Relaxed crystal structures

Pt2SnBi (P-6m2), relaxed in r2SCAN:
{"group": "P-6m2", "cell": {"a": 4.255, "c": 5.519}, "sites": [["Pt", "2g", 0, 0, 0.2447], ["Sn", "1c", "1/3", "2/3", 0], ["Bi", "1f", "2/3", "1/3", 0.5]]}

YPt2Al (Fm-3m), relaxed in r2SCAN:
{"group": "Fm-3m", "cell": {"a": 6.59}, "sites": [["Y", "4a", 0, 0, 0], ["Pt", "8c", 0.25, 0.25, 0.25], ["Al", "4b", 0.5, 0.5, 0.5]]}

ScPt2Si (Cmcm), relaxed in r2SCAN:
{"group": "Cmcm", "cell": {"a": 3.7, "b": 9.839, "c": 6.973}, "sites": [["Sc", "4c", 0, 0.0489, 0.25], ["Pt", "8f", 0, 0.3611, 0.0482], ["Si", "4c", 0, 0.7675, 0.25]]}

LuPt2Al (P63/mmc), relaxed in r2SCAN:
{"group": "P6_3/mmc", "cell": {"a": 4.285, "c": 9.045}, "sites": [["Lu", "2c", "1/3", "2/3", 0.25], ["Pt", "4f", "1/3", "2/3", 0.5854], ["Al", "2a", 0, 0, 0]]}

Pt2NiGe (Fmmm), relaxed in r2SCAN:
{"group": "Fmmm", "cell": {"a": 7.358, "b": 7.692, "c": 7.842}, "sites": [["Pt", "8f", 0.25, 0.25, 0.25], ["Pt", "8g", 0.1971, 0, 0], ["Ni", "8h", 0, 0.3012, 0], ["Ge", "8i", 0, 0, 0.2664]]}

DyPt2Si (Pnma), relaxed in r2SCAN:
{"group": "Pnma", "cell": {"a": 7.288, "b": 6.917, "c": 5.512}, "sites": [["Dy", "4c", 0.0264, 0.25, 0.1381], ["Pt", "8d", 0.1808, 0.0509, 0.5907], ["Si", "4c", 0.3785, 0.25, 0.8626]]}

Pt2CuIn (P4/mmm), relaxed in r2SCAN:
{"group": "P4/mmm", "cell": {"a": 4.039, "c": 3.779}, "sites": [["Pt", "2e", 0, 0.5, 0.5], ["Cu", "1a", 0, 0, 0], ["In", "1c", 0.5, 0.5, 0]]}

NdPt2B (P6222), relaxed in r2SCAN:
{"group": "P6_222", "cell": {"a": 5.451, "c": 7.997}, "sites": [["Nd", "3c", 0.5, 0, 0], ["Pt", "6i", 0.1538, 0.3076, 0], ["B", "3d", 0.5, 0, 0.5]]}
